Relaxed surfaces of Br19Cs18 (P2/m)

Miller indices refer to the conventional cell with roughly a = 6.0 Å, b = 12.9 Å, c = 40.2 Å, beta = 91.5°. A slab's termination, or an adsorbate's site, needn't be the most stable one. Unless it was free, the lattice is the bulk crystal's, which may come from another functional.

A (112) slab (76 Br and 72 Cs atoms), relaxed in r2SCAN+rVV10 with the first 50 atoms held:
148
Lattice="14.1783 0 0 5.5461 41.7646 0 0 0 25.0915" pbc="T T F"
Br 17.528 41.351 10.436
Br 16.904 39.079 11.161
Cs 9.319 1.737 11.631
Br 2.274 1.758 11.667
Br 7.407 4.899 11.656
Cs 14.536 4.913 11.679
Br 12.561 8.049 11.66
Cs 5.472 8.052 11.662
Br 3.525 11.2 11.661
Cs 10.617 11.202 11.662
Cs 15.76 14.35 11.662
Br 8.672 14.351 11.662
Cs 6.726 17.5 11.662
Br 13.816 17.499 11.662
Br 4.781 20.649 11.663
Cs 11.871 20.649 11.662
Br 9.926 23.797 11.663
Cs 17.014 23.799 11.663
Cs 7.981 26.944 11.662
Br 15.07 26.952 11.665
Br 6.038 30.088 11.662
Cs 13.127 30.104 11.666
Cs 18.299 33.228 11.672
Br 11.17 33.253 11.66
Br 16.282 36.262 11.717
Cs 9.238 36.386 11.653
Br 6.159 1.242 13.392
Cs 13.298 1.208 13.398
Br 11.308 4.344 13.374
Cs 4.217 4.371 13.386
Br 2.275 7.543 13.393
Cs 9.364 7.528 13.388
Br 7.419 10.683 13.39
Cs 14.506 10.685 13.39
Cs 5.472 13.833 13.39
Br 12.561 13.834 13.39
Br 3.527 16.983 13.39
Cs 10.616 16.983 13.39
Br 8.671 20.133 13.391
Cs 15.76 20.132 13.39
Cs 6.726 23.282 13.391
Br 13.816 23.282 13.391
Br 4.779 26.432 13.39
Cs 11.871 26.43 13.391
Br 9.924 29.572 13.388
Cs 17.013 29.588 13.393
Cs 7.981 32.745 13.394
Br 15.069 32.771 13.407
Br 6.039 35.874 13.388
Cs 13.078 35.908 13.382
Cs 1.249 3.123 8.244
Cs 6.571 6.228 8.181
Br 13.676 6.176 8.191
Br 4.661 9.333 8.183
Cs 11.756 9.34 8.225
Cs 2.738 12.482 8.217
Br 9.841 12.454 8.186
Cs 7.893 15.616 8.224
Br 14.99 15.599 8.187
Br 5.963 18.738 8.189
Cs 13.04 18.761 8.225
Cs 4.009 21.901 8.227
Br 11.109 21.885 8.19
Br 16.257 25.02 8.193
Cs 9.156 25.051 8.227
Br 7.221 28.167 8.192
Cs 14.297 28.174 8.228
Br 12.354 31.246 8.172
Cs 5.266 31.307 8.225
Br 17.468 34.422 8.23
Cs 10.333 34.464 8.199
Br 8.24 3.079 8.269
Br 8.435 37.41 8.421
Cs 15.48 37.369 8.416
Br 3.582 5.277 9.849
Br 12.543 2.378 9.923
Cs 10.597 5.321 9.873
Cs 1.679 8.44 9.916
Br 8.742 8.483 9.894
Cs 6.831 11.59 9.908
Br 13.915 11.601 9.891
Cs 11.987 14.726 9.908
Br 4.883 14.752 9.894
Cs 2.955 17.873 9.907
Br 10.032 17.894 9.894
Cs 8.102 21.018 9.906
Br 15.177 21.041 9.896
Br 6.145 24.184 9.895
Cs 13.246 24.164 9.908
Cs 4.215 27.302 9.906
Br 11.288 27.328 9.907
Cs 9.356 30.462 9.912
Br 16.437 30.46 9.907
Cs 14.429 33.506 9.909
Br 7.35 33.579 9.933
Br 12.524 36.617 9.886
Cs 5.439 36.712 9.907
Cs 5.433 2.16 10.111
Br 9.987 35.44 15.005
Cs 17.123 35.466 15.002
Br 9.975 0.964 15.142
Br 0.955 4.079 15.134
Cs 8.02 4.092 15.123
Br 6.054 7.168 15.146
Cs 13.123 7.176 15.14
Cs 4.095 10.33 15.143
Cs 9.24 13.468 15.146
Cs 14.385 16.615 15.146
Cs 5.353 19.76 15.145
Cs 10.5 22.907 15.146
Cs 15.651 26.048 15.141
Cs 6.64 29.198 15.139
Cs 11.814 32.375 15.148
Cs 2.853 1.028 15.173
Br 11.198 10.303 15.15
Br 2.164 13.448 15.156
Br 7.309 16.592 15.157
Br 12.455 19.739 15.159
Br 3.424 22.884 15.159
Br 8.574 26.03 15.162
Br 13.742 29.188 15.163
Br 4.762 32.352 15.232
Br 15.073 39.748 15.772
Br 14.536 37.43 16.414
Cs 6.921 0.221 16.602
Br 14.07 0.252 16.651
Cs 3.049 6.349 16.834
Cs 8.189 9.449 16.824
Cs 13.329 12.586 16.824
Cs 4.299 15.73 16.826
Cs 9.446 18.872 16.828
Cs 14.594 22.017 16.829
Cs 5.572 25.151 16.833
Cs 10.734 28.299 16.826
Cs 7.196 34.589 16.752
Br 5.01 3.243 16.868
Cs 12.152 3.17 16.854
Br 10.121 6.354 16.857
Br 15.259 9.471 16.857
Br 6.23 12.609 16.862
Br 11.377 15.749 16.862
Br 16.524 18.894 16.863
Br 7.496 22.034 16.865
Br 12.648 25.182 16.866
Br 17.821 28.303 16.868
Br 8.825 31.449 16.878
Cs 15.953 31.381 16.87
Br 14.195 34.564 16.922

A (123) slab (114 Br and 108 Cs atoms), relaxed in r2SCAN+rVV10 with the first 80 atoms held:
222
Lattice="17.5422 0 0 -4.5219 42.407 0 0 0 28.6886" pbc="T T F"
Cs 15.589 13.626 12.12
Cs 11.533 0.774 12.246
Br 4.79 7.203 12.183
Cs -3.046 29.53 12.316
Cs 10.417 16.714 12.431
Br 3.675 23.133 12.368
Br -0.381 10.297 12.496
Cs 6.361 3.871 12.557
Cs 9.262 32.673 12.591
Br 8.58 39.872 12.628
Cs 5.246 19.804 12.743
Br -1.496 26.213 12.676
Br 11.989 13.384 12.807
Br 7.942 0.54 12.943
Cs 1.191 6.967 12.873
Br 10.871 29.351 13.005
Br 6.818 16.474 13.119
Cs 0.074 22.889 13.052
Br 2.763 3.634 13.247
Cs 13.561 10.054 13.183
Br 5.702 32.395 13.294
Cs 4.979 39.634 13.323
Br 1.647 19.561 13.43
Cs 12.443 25.988 13.366
Cs 8.39 13.144 13.495
Br 15.135 6.724 13.561
Cs 4.358 0.314 13.651
Br 14.015 22.652 13.74
Cs 7.25 29.062 13.65
Cs 3.218 16.232 13.806
Cs 16.707 3.387 13.935
Br 9.962 9.815 13.871
Cs 2.107 32.148 13.978
Br 1.385 39.388 14.007
Cs -1.953 19.321 14.118
Br 8.845 25.742 14.054
Cs 11.534 6.487 14.249
Br 4.79 12.902 14.183
Br 0.737 0.024 14.296
Cs 10.417 22.409 14.429
Br 3.666 28.835 14.358
Br -0.381 15.991 14.494
Br 13.104 3.163 14.626
Cs 6.362 9.572 14.559
Cs 5.247 25.504 14.745
Br -1.494 31.911 14.673
Cs -2.176 39.109 14.71
Br 11.989 19.078 14.805
Br 7.933 6.242 14.934
Cs 1.191 12.661 14.871
Cs 10.132 42.253 14.985
Br 6.818 22.173 15.119
Cs 0.075 28.601 15.056
Br 2.763 9.331 15.247
Cs 13.561 15.749 15.182
Cs 9.506 2.913 15.312
Br 11.795 39.031 15.346
Br 1.645 25.249 15.424
Cs 12.478 31.686 15.406
Cs 8.39 18.839 15.493
Br 10.791 36.276 15.527
Cs 4.334 6.002 15.623
Br 15.133 12.419 15.558
Br 14.025 28.348 15.748
Br 6.548 41.987 15.68
Cs 3.218 21.926 15.805
Cs -0.837 9.089 15.934
Br 9.962 15.508 15.87
Br 9.782 34.058 15.901
Br 5.908 2.679 16.004
Cs 8.095 38.648 16.022
Cs -1.953 25.014 16.115
Br 8.778 31.303 16.082
Cs 11.534 12.179 16.246
Br 4.79 18.597 16.181
Br 0.735 5.755 16.309
Cs 10.441 28.082 16.443
Cs 2.955 41.733 16.372
Br -0.38 21.686 16.494
Cs 6.362 15.266 16.557
Cs 0.943 30.983 8.209
Br 7.785 24.612 8.262
Br 3.719 11.783 8.398
Cs 14.532 18.164 8.384
Cs 10.416 5.357 8.52
Br 2.463 27.878 8.505
Cs 9.186 21.505 8.61
Br 12.218 40.975 8.605
Cs 5.107 8.669 8.749
Br -1.563 15.057 8.661
Br 11.826 2.253 8.789
Cs 4.318 24.683 8.796
Br -2.551 31.273 8.77
Cs 12.917 34.393 8.842
Cs 0.256 11.855 8.949
Br 11.042 18.216 8.874
Br 6.931 5.376 9.026
Cs 8.822 41.412 9.134
Br 9.618 33.741 9.179
Br 5.741 21.043 9.307
Cs -0.982 27.414 9.29
Br 1.671 8.207 9.445
Cs 12.494 14.621 9.401
Cs 8.348 1.795 9.537
Br 0.565 24.123 9.602
Cs 11.315 30.459 9.566
Br 14.047 11.303 9.738
Cs 7.308 17.712 9.706
Cs 3.221 4.859 9.867
Br 13.01 27.21 9.915
Cs 6.176 33.404 9.907
Br 5.179 40.896 9.922
Cs 2.232 20.824 10.022
Br 8.945 14.392 10.057
Br 4.78 1.514 10.21
Cs 15.703 7.998 10.15
Br 7.766 30.228 10.242
Cs 14.543 23.886 10.347
Br 2.558 33.168 10.331
Cs 0.872 1.14 10.424
Br 3.751 17.466 10.371
Br -0.345 4.633 10.481
Cs 10.484 11.069 10.472
Br -1.507 20.474 10.538
Cs 9.275 26.835 10.481
Cs 5.217 14.032 10.592
Cs 1.727 40.636 10.618
Br 11.963 7.651 10.669
Cs 4.242 29.835 10.942
Br 11.008 23.496 10.982
Br 6.947 10.664 11.111
Cs 0.248 17.047 11.064
Cs 13.693 4.225 11.19
Br -1.742 40.53 11.165
Br 5.709 26.643 11.403
Cs -1.052 33.118 11.435
Br -2.554 37.975 11.412
Br 1.654 13.839 11.542
Cs 12.438 20.247 11.504
Br 15.066 1.013 11.647
Cs 8.366 7.418 11.638
Br 0.503 29.808 11.59
Br 14.017 16.975 11.737
Cs 7.26 23.385 11.672
Cs 3.201 10.565 11.803
Br 9.942 4.148 11.876
Br -3.5 35.708 11.907
Cs 12.031 40.062 11.91
Br 8.869 20.036 12.035
Cs 2.128 26.434 11.981
Br 12.837 32.72 11.953
Br 13.082 8.858 16.642
Cs 2.274 2.452 16.681
Br 4.505 38.385 16.698
Br 12.004 24.737 16.804
Cs 5.301 31.227 16.764
Br 7.934 11.918 16.939
Cs 1.209 18.325 16.874
Cs 14.691 5.509 17.004
Cs 13.585 21.471 17.036
Br 6.862 27.944 17.038
Br 2.755 15.052 17.134
Br -0.594 41.477 17.09
Cs 9.512 8.647 17.172
Cs 0.942 38.189 17.243
Br 16.24 2.251 17.268
Br 1.768 31.044 17.29
Cs 8.232 24.698 17.496
Cs 4.161 11.846 17.613
Br 15.003 18.225 17.564
Br 10.941 5.4 17.698
Cs -4.364 41.483 17.754
Cs 3.292 27.738 17.914
Br 9.981 21.246 18.004
Br 5.915 8.42 18.139
Cs -0.809 14.858 18.084
Cs -1.654 30.671 18.055
Cs 12.686 2.057 18.201
Cs 11.465 17.827 18.205
Br 4.73 24.28 18.173
Cs 7.405 5.016 18.331
Br 0.658 11.425 18.306
Br -2.65 38.137 18.306
Br 9.657 41.062 18.354
Cs 6.246 20.904 18.525
Br -0.377 27.312 18.483
Br 13.005 14.5 18.619
Cs 2.178 8.07 18.653
Br 8.926 1.693 18.755
Cs 1.183 24.001 18.836
Br 12.308 30.375 18.769
Cs 11.225 37.807 18.763
Br 7.902 17.592 18.937
Cs 14.643 11.183 18.971
Br 3.84 4.767 19.067
Cs 13.624 27.094 19.147
Cs 6.066 40.869 19.071
Br 2.742 20.674 19.236
Cs 9.456 14.274 19.276
Cs 5.387 1.484 19.388
Br 16.211 7.85 19.369
Cs 8.723 29.893 19.586
Br 7.795 37.804 19.55
Cs 4.155 17.036 19.729
Br 15.02 23.487 19.659
Br 10.91 10.677 19.802
Br 7.101 34.557 19.794
Cs 0.09 4.219 19.873
Cs -0.7 20.209 19.932
Br 10.131 26.628 19.896
Cs 4.535 36.908 19.863
Br 2.409 40.036 19.879
Br 5.973 13.835 20.016
Cs 12.766 7.389 20.068
Br 6.079 32.289 20.108
Br 1.946 1.026 20.169
Cs 11.54 23.524 20.159
Cs 7.42 10.729 20.294
Br 0.692 17.1 20.279
Br 5.111 29.787 20.299
Br 14.169 4.283 20.417
Cs -1.085 40.321 20.474

A (12-4) slab (114 Br and 108 Cs atoms), relaxed in r2SCAN+rVV10 with the first 81 atoms held:
222
Lattice="17.5422 0 0 2.1762 43.3104 0 0 0 28.6106" pbc="T T F"
Br 4.585 20.4 12.148
Br 5.564 0.961 12.23
Br 13.814 10.642 12.246
Cs 6.157 23.746 12.34
Cs 14.496 33.498 12.27
Cs 15.384 13.987 12.437
Br 16.049 36.843 12.438
Cs 7.092 4.252 12.547
Br 7.731 27.093 12.533
Br 16.956 17.333 12.629
Br 8.642 7.584 12.723
Cs 9.303 30.444 12.723
Cs 18.528 20.678 12.821
Cs 10.212 10.924 12.916
Br 10.871 33.824 12.902
Cs 1.863 1.126 12.99
Br 2.557 24.023 13.014
Br 11.785 14.268 13.11
Cs 12.478 37.165 13.134
Br 3.471 4.467 13.221
Cs 4.129 27.367 13.207
Cs 13.356 17.612 13.302
Cs 5.039 7.847 13.4
Br 5.7 30.707 13.4
Br 14.928 20.958 13.494
Br 6.611 11.198 13.59
Cs 7.25 34.039 13.576
Br 15.835 1.448 13.686
Cs 16.5 24.304 13.686
Cs 8.185 14.545 13.784
Cs 17.388 4.793 13.854
Br 18.071 27.649 13.877
Br 8.778 37.33 13.893
Br 9.757 17.891 13.976
Br 1.442 8.13 14.073
Cs 2.102 30.994 14.072
Cs 11.329 21.236 14.168
Br 6.736 42.339 14.203
Cs 3.013 11.479 14.264
Br 3.666 34.342 14.254
Cs 12.235 1.734 14.362
Br 12.901 24.582 14.36
Cs 5.207 37.697 14.418
Br 13.803 5.059 14.549
Br 4.585 14.825 14.456
Cs 6.157 18.17 14.649
Cs 14.472 27.927 14.553
Cs 15.386 8.406 14.75
Br 16.046 31.266 14.75
Br 7.729 21.516 14.841
Br 16.956 11.753 14.94
Cs 17.618 34.632 14.93
Br 8.64 2.007 15.036
Cs 9.301 24.862 15.034
Cs 0.985 15.102 15.13
Br 19.189 37.957 15.128
Cs 10.211 5.332 15.234
Br 10.873 28.211 15.224
Br 2.557 18.448 15.322
Br 11.783 8.698 15.414
Cs 12.443 31.558 15.414
Cs 4.129 21.794 15.515
Cs 13.357 12.037 15.611
Br 14.025 34.905 15.615
Cs 5.08 2.267 15.745
Br 5.702 25.139 15.708
Br 14.928 15.382 15.803
Cs 15.594 38.23 15.802
Br 6.621 5.622 15.909
Cs 7.274 28.485 15.9
Cs 16.5 18.728 15.996
Br 5.727 40.936 15.961
Cs 8.185 8.97 16.092
Br 8.845 31.834 16.091
Br 18.072 22.073 16.188
Br 1.509 2.634 16.271
Br 9.758 12.315 16.286
Cs 10.441 35.171 16.31
Cs 2.102 25.419 16.38
Cs 11.329 15.66 16.477
Br 11.993 38.516 16.478
Br 11.476 42.633 8.049
Cs 18.452 31.891 8.303
Br 1.96 35.107 8.436
Cs 10.987 2.399 8.468
Cs 1.918 12.339 8.463
Br 11.8 25.375 8.51
Br 12.571 5.684 8.646
Br 3.409 15.445 8.568
Cs 13.195 28.503 8.702
Cs 4.93 18.76 8.793
Br 14.972 31.825 8.806
Cs 14.097 8.908 8.855
Br 15.965 12.165 8.929
Br 6.496 22.019 8.923
Cs 8.326 25.258 9.046
Cs 7.962 42.721 9.024
Cs 16.022 35.45 9.133
Br 7.503 2.817 9.223
Cs 17.442 15.954 9.309
Cs 9.085 6.123 9.4
Br 9.747 28.982 9.369
Br 10.683 9.471 9.55
Br 1.447 19.205 9.456
Cs 11.285 32.324 9.593
Cs 3.063 22.577 9.674
Br 4.491 43.256 9.656
Cs 3.949 3.152 9.826
Cs 12.315 12.816 9.772
Br 4.626 25.932 9.841
Br 12.595 35.622 9.823
Br 13.897 16.11 9.908
Br 5.504 6.526 10.046
Br 10.752 40.779 10.005
Cs 6.243 29.26 10.069
Cs 15.404 19.622 10.175
Br 7.719 32.644 10.215
Cs 16.361 0.229 10.316
Cs 7.144 9.852 10.284
Br 17.018 22.92 10.341
Br 8.738 13.157 10.394
Br 0.376 3.505 10.538
Cs 18.602 26.214 10.546
Br 2.517 29.661 10.54
Cs 9.018 36.063 10.477
Br 3.458 10.167 10.74
Cs 10.311 16.542 10.658
Cs 1.971 6.754 10.766
Br 11.864 19.815 10.812
Cs 13.322 23.285 10.83
Cs 4.191 33.193 10.808
Br 12.834 0.646 10.866
Cs 5.213 13.645 11.098
Cs 14.351 3.888 11.151
Br 6.724 16.905 11.228
Br 15.043 26.652 11.173
Br 5.571 36.388 11.2
Br 15.937 7.174 11.34
Cs 8.3 20.282 11.45
Cs 16.477 29.917 11.509
Br 18.02 33.188 11.599
Cs 9.14 0.574 11.665
Cs 17.404 10.435 11.725
Br 1.442 13.703 11.729
Cs 2.028 36.569 11.733
Br 9.765 23.501 11.785
Cs 11.293 26.79 11.84
Br 9.851 39.346 11.832
Br 10.664 3.957 11.88
Cs 3.03 17.078 11.995
Cs 12.208 7.284 12.068
Br 12.905 30.152 12.052
Cs 3.129 6.011 16.587
Br 3.653 28.756 16.595
Br 4.595 9.267 16.742
Br 12.918 19.036 16.668
Cs 14.459 22.36 16.831
Cs 5.271 32.132 16.769
Br 6.803 35.434 16.848
Cs 15.398 2.713 16.925
Cs 6.185 12.63 16.995
Br 7.722 15.903 17.025
Br 16.032 25.71 17.067
Cs 17.62 28.996 17.108
Cs 8.275 38.597 17.2
Br 16.978 5.917 17.36
Cs 9.19 19.144 17.365
Cs 0.884 9.357 17.51
Br 19.06 32.248 17.46
Br 2.416 12.689 17.634
Br 10.763 22.502 17.582
Br 11.999 3.111 17.679
Cs 12.252 25.804 17.724
Cs 3.214 35.607 17.74
Cs 13.337 6.487 17.894
Br 4.743 39.048 17.929
Cs 4.151 16.127 17.992
Br 5.623 19.573 17.996
Br 14.881 9.773 18.084
Br 14.008 29.26 18.067
Cs 15.522 32.699 18.061
Br 0.707 0.913 18.193
Cs 7.175 22.884 18.164
Cs 8.513 3.459 18.309
Cs 16.41 13.17 18.286
Br 17.109 35.99 18.275
Br 8.746 26.238 18.414
Cs 18.741 39.334 18.424
Br 18.014 16.472 18.465
Br 9.812 6.76 18.58
Cs 2.081 19.807 18.648
Cs 10.284 29.67 18.559
Cs 11.262 10.232 18.788
Br 11.943 32.971 18.81
Br 3.595 23.273 18.897
Br 4.943 3.726 19.017
Br 12.84 13.505 18.98
Cs 13.573 36.298 18.953
Cs 14.435 16.856 19.145
Cs 5.181 26.614 19.058
Br 15.231 39.667 19.055
Cs 6.262 7.136 19.259
Br 6.785 29.914 19.266
Br 7.743 10.417 19.445
Br 16.045 20.206 19.359
Cs 17.596 23.495 19.51
Cs 11.907 40.077 19.497
Cs 8.242 33.689 19.576
Br 10.153 36.991 19.738
Cs 1.593 4.219 19.83
Cs 9.16 14.218 19.801
Br 10.994 17.403 19.885
Br 1.479 27.133 19.86
Cs 3.344 30.446 19.942
Br 2.757 7.517 19.964
Cs 12.564 20.677 20.028
Br 19.53 42.775 19.967
Cs 4.264 10.912 20.133
Br 4.775 33.554 20.096
Br 14.074 23.967 20.238
Br 5.688 14.031 20.303
Cs 15.536 27.091 20.339

A (11-2) slab (76 Br and 72 Cs atoms), relaxed in r2SCAN+rVV10 with the first 53 atoms held:
148
Lattice="14.1783 0 0 -4.4886 41.1694 0 0 0 26.7311" pbc="T T F"
Cs 0.328 19.013 11.529
Br 7.417 19.012 11.529
Br 2.273 22.158 11.696
Cs 9.362 22.157 11.696
Cs 4.218 25.303 11.863
Br 11.307 25.302 11.863
Cs -0.927 28.446 12.03
Br 6.165 28.448 12.031
Br 1.02 31.583 12.2
Cs 8.11 31.599 12.196
Br 8.668 3.718 12.448
Cs 2.964 34.751 12.359
Br 10.051 34.78 12.356
Cs 1.629 3.692 12.47
Cs -2.138 37.911 12.549
Br 4.907 37.875 12.528
Br 9.378 40.371 12.498
Br 3.537 6.853 12.62
Cs 10.587 6.868 12.597
Cs 5.472 10.003 12.781
Br 12.561 9.999 12.781
Cs 0.328 13.147 12.948
Br 7.419 13.146 12.949
Br 2.272 16.293 13.115
Cs 9.362 16.291 13.115
Cs 4.218 19.437 13.282
Br 11.307 19.436 13.282
Cs -0.927 22.581 13.449
Br 6.163 22.582 13.449
Br 1.018 25.725 13.616
Cs 8.108 25.727 13.616
Cs 2.963 28.868 13.784
Br 10.052 28.876 13.782
Cs -2.183 32.023 13.947
Br 4.906 32.007 13.951
Br 12.603 4.225 14.086
Cs 6.824 35.143 14.107
Br -0.226 35.167 14.12
Cs 5.469 4.149 14.204
Cs 1.712 38.292 14.28
Cs 0.357 7.299 14.377
Br 7.407 7.275 14.364
Br 8.757 38.217 14.398
Br 2.275 10.435 14.533
Cs 9.364 10.419 14.537
Cs 4.218 13.574 14.7
Br 11.307 13.566 14.702
Cs -0.927 16.715 14.868
Br 6.163 16.717 14.868
Br 1.018 19.86 15.035
Cs 8.108 19.861 15.035
Cs 2.963 23.005 15.202
Br 10.053 23.006 15.202
Br 8.822 21.307 8.209
Cs 1.756 21.341 8.282
Br 3.535 24.297 8.364
Cs 10.609 24.287 8.41
Br -1.663 27.408 8.498
Cs 5.422 27.394 8.554
Br 7.303 30.486 8.646
Cs 0.222 30.521 8.723
Br 2.117 33.623 8.799
Cs 9.209 33.573 8.81
Br 0.794 3.05 8.898
Br -3.315 36.681 8.984
Br 9.757 5.791 9.053
Cs 2.748 5.983 9.14
Cs 3.762 36.683 9.117
Cs 7.747 2.785 9.297
Cs 11.782 8.939 9.283
Br 4.7 9.029 9.251
Br -0.462 12.03 9.397
Cs 6.641 12.108 9.456
Cs 1.428 15.144 9.578
Br 8.531 15.18 9.558
Br 3.228 18.383 9.55
Cs 10.276 18.446 9.571
Br -1.417 21.684 9.784
Cs 5.733 21.745 9.787
Cs 0.438 25.043 10.098
Br 7.52 24.981 10.089
Br 2.371 28.116 10.244
Cs 9.477 28.166 10.266
Br -2.789 31.271 10.416
Cs 4.304 31.292 10.436
Cs 11.927 3.494 10.542
Br 6.173 34.412 10.492
Cs -0.907 34.523 10.555
Br 0.258 0.913 10.745
Br 4.795 3.594 10.683
Br -0.334 6.515 10.94
Cs 6.8 6.669 10.857
Cs 8.086 37.407 10.925
Br 0.981 37.566 10.871
Cs 1.693 9.744 11.036
Br 8.788 9.699 10.995
Br 3.606 12.837 11.161
Cs 10.715 12.895 11.168
Br -1.561 15.967 11.274
Cs 5.531 16.036 11.291
Cs -2.25 26.029 15.43
Br 4.862 26.006 15.463
Cs 6.76 29.149 15.564
Br -0.326 29.156 15.567
Cs 1.59 32.314 15.72
Br 8.702 32.285 15.7
Br 2.185 4.367 15.832
Cs 9.25 4.491 15.864
Br 3.554 35.417 15.869
Br -1.497 38.579 15.939
Br 12.216 2.428 15.999
Cs -3.528 35.458 16.016
Cs -3.879 40.909 16.106
Br 11.31 7.441 16.198
Cs 4.147 7.533 16.171
Cs -1.027 10.727 16.298
Br 6.079 10.715 16.309
Cs 5.559 38.476 16.285
Br 0.913 13.862 16.481
Cs 7.994 13.874 16.47
Cs 2.852 16.995 16.629
Br 9.95 17.009 16.643
Br 4.689 20.271 16.941
Cs 11.753 20.334 16.946
Br 0.015 23.551 17.146
Cs 1.845 26.866 17.141
Cs 7.231 23.647 17.189
Br 8.951 26.838 17.18
Br 3.715 29.877 17.303
Cs 10.851 29.993 17.302
Cs 5.653 33.004 17.436
Br -1.386 33.031 17.498
Br 2.462 39.288 17.498
Br 7.535 35.939 17.562
Cs 0.582 36.29 17.632
Br 6.472 5.348 17.663
Br 11.766 0.816 17.841
Cs -0.412 5.349 17.915
Br 1.172 8.42 17.929
Cs 8.267 8.41 17.92
Br 10.155 11.473 18.044
Cs 3.091 11.539 18.052
Br 4.956 14.591 18.216
Cs 12.05 14.639 18.195
Cs 6.864 17.754 18.336
Br -0.245 17.693 18.354
Cs 1.532 20.677 18.459
Br 8.647 20.702 18.51

A (111) slab (76 Br and 72 Cs atoms), relaxed in r2SCAN+rVV10 with the first 52 atoms held:
148
Lattice="14.1783 0 0 3.0374 40.5477 0 0 0 26.8289" pbc="T T F"
Br 6.165 26.044 11.52
Cs 13.251 26.042 11.518
Br 4.91 10.716 11.751
Cs 11.997 10.717 11.751
Cs 8.108 22.92 11.921
Br 15.196 22.918 11.921
Cs 4.221 35.111 12.082
Cs 6.856 7.586 12.153
Br 13.944 7.602 12.155
Br 11.265 34.996 12.162
Cs 2.963 19.795 12.323
Br 10.053 19.796 12.323
Br 8.799 4.426 12.546
Br 6.153 32.005 12.489
Cs 13.281 31.981 12.504
Cs 1.708 4.455 12.555
Br 4.908 16.672 12.726
Cs 11.997 16.673 12.726
Cs 8.11 28.882 12.898
Br 15.199 28.866 12.895
Cs 10.79 1.319 12.971
Br 3.65 1.352 12.961
Cs 6.854 13.548 13.128
Br 13.942 13.55 13.128
Cs 2.963 25.748 13.298
Br 10.052 25.756 13.299
Cs 1.709 10.429 13.531
Br 8.798 10.42 13.53
Br 4.909 22.627 13.701
Cs 11.997 22.629 13.701
Br 3.652 7.311 13.933
Cs 10.741 7.295 13.931
Br 15.2 34.825 13.868
Cs 8.061 34.858 13.858
Cs 6.853 19.504 14.103
Br 13.942 19.505 14.103
Cs 5.57 4.196 14.324
Br 12.698 4.172 14.34
Cs 2.964 31.722 14.274
Br 10.051 31.75 14.283
Cs 1.709 16.381 14.506
Br 8.798 16.381 14.505
Cs 0.451 1.065 14.747
Br 7.586 1.181 14.667
Br 4.906 28.575 14.673
Cs 11.995 28.591 14.676
Br 3.654 13.259 14.908
Cs 10.743 13.257 14.908
Cs 6.854 25.459 15.078
Br 13.94 25.461 15.077
Cs 5.599 10.135 15.311
Br 12.686 10.133 15.309
Br 11.422 11.31 8.224
Cs 4.339 11.325 8.296
Br 7.553 23.5 8.375
Cs 14.666 23.479 8.445
Br 6.114 8.373 8.589
Cs 13.215 8.377 8.629
Br 2.27 20.533 8.765
Cs 9.341 20.567 8.795
Br 3.414 35.711 8.751
Cs 10.478 35.722 8.83
Cs 7.935 5.378 8.947
Cs 5.314 32.789 8.891
Br 12.437 32.751 8.917
Br 0.909 5.249 8.953
Br 9.67 2.224 9.141
Br 11.205 17.457 9.124
Cs 4.115 17.498 9.164
Br 7.266 29.646 9.259
Cs 14.355 29.727 9.285
Br 5.891 14.257 9.417
Cs 12.907 14.256 9.397
Cs 2.478 2.126 9.476
Br 2.001 26.465 9.525
Cs 9.01 26.476 9.51
Br 1.195 11.035 9.841
Cs 8.328 11.046 9.833
Cs 4.465 23.235 9.975
Br 11.51 23.22 9.985
Br 12.473 40.165 10.04
Br 7.487 35.15 10.316
Cs 14.593 35.227 10.301
Cs 3.039 7.735 10.384
Br 10.12 7.77 10.351
Cs 13.343 19.917 10.537
Br 6.245 19.966 10.527
Br 4.931 4.606 10.677
Cs 9.395 32.059 10.71
Br 16.493 32.112 10.729
Cs 12.065 4.638 10.783
Cs 8.181 16.82 10.909
Br 15.255 16.834 10.886
Cs 4.284 29.023 11.062
Br 11.362 29.027 11.059
Br 12.081 37.942 11.102
Cs 6.763 1.585 11.35
Br 13.855 1.619 11.308
Br 10.042 13.82 11.44
Cs 2.948 13.821 11.485
Cs 1.724 22.356 15.344
Br 8.808 22.357 15.389
Br 4.996 34.557 15.521
Cs 12.087 34.592 15.479
Br 9.807 38.783 15.727
Br 7.489 7.15 15.769
Cs 14.567 7.153 15.767
Br 3.596 19.342 15.943
Cs 10.669 19.357 15.92
Cs 6.786 31.539 16.045
Br 2.358 4.065 16.1
Cs 9.456 4.118 16.119
Br 13.92 31.571 16.152
Br 12.606 16.211 16.302
Cs 5.508 16.26 16.292
Cs 15.812 28.442 16.445
Cs 4.257 0.949 16.528
Br 11.364 1.027 16.513
Br 8.731 28.406 16.477
Br 7.341 12.956 16.844
Br 9.415 36.56 16.789
Cs 14.386 12.942 16.854
Br 3.477 25.142 16.988
Cs 10.523 25.13 16.996
Br 2.672 9.712 17.304
Cs 9.84 9.7 17.319
Cs 5.944 21.921 17.432
Br 12.96 21.92 17.412
Cs 16.373 34.051 17.353
Cs 4.496 6.45 17.544
Br 11.585 6.53 17.57
Br 7.646 18.72 17.705
Cs 14.735 18.679 17.665
Br 9.18 33.953 17.688
Br 6.414 3.426 17.912
Cs 13.537 3.388 17.938
Cs 10.916 30.799 17.882
Br 3.763 30.928 17.876
Cs 8.373 0.455 17.999
Cs 9.51 15.61 18.034
Br 1.259 0.466 18.078
Br 2.402 15.644 18.064
Cs 5.636 27.8 18.199
Br 12.736 27.804 18.24
Cs 4.184 12.698 18.384
Br 11.297 12.677 18.454
Cs 14.512 24.852 18.532
Br 7.429 24.867 18.605
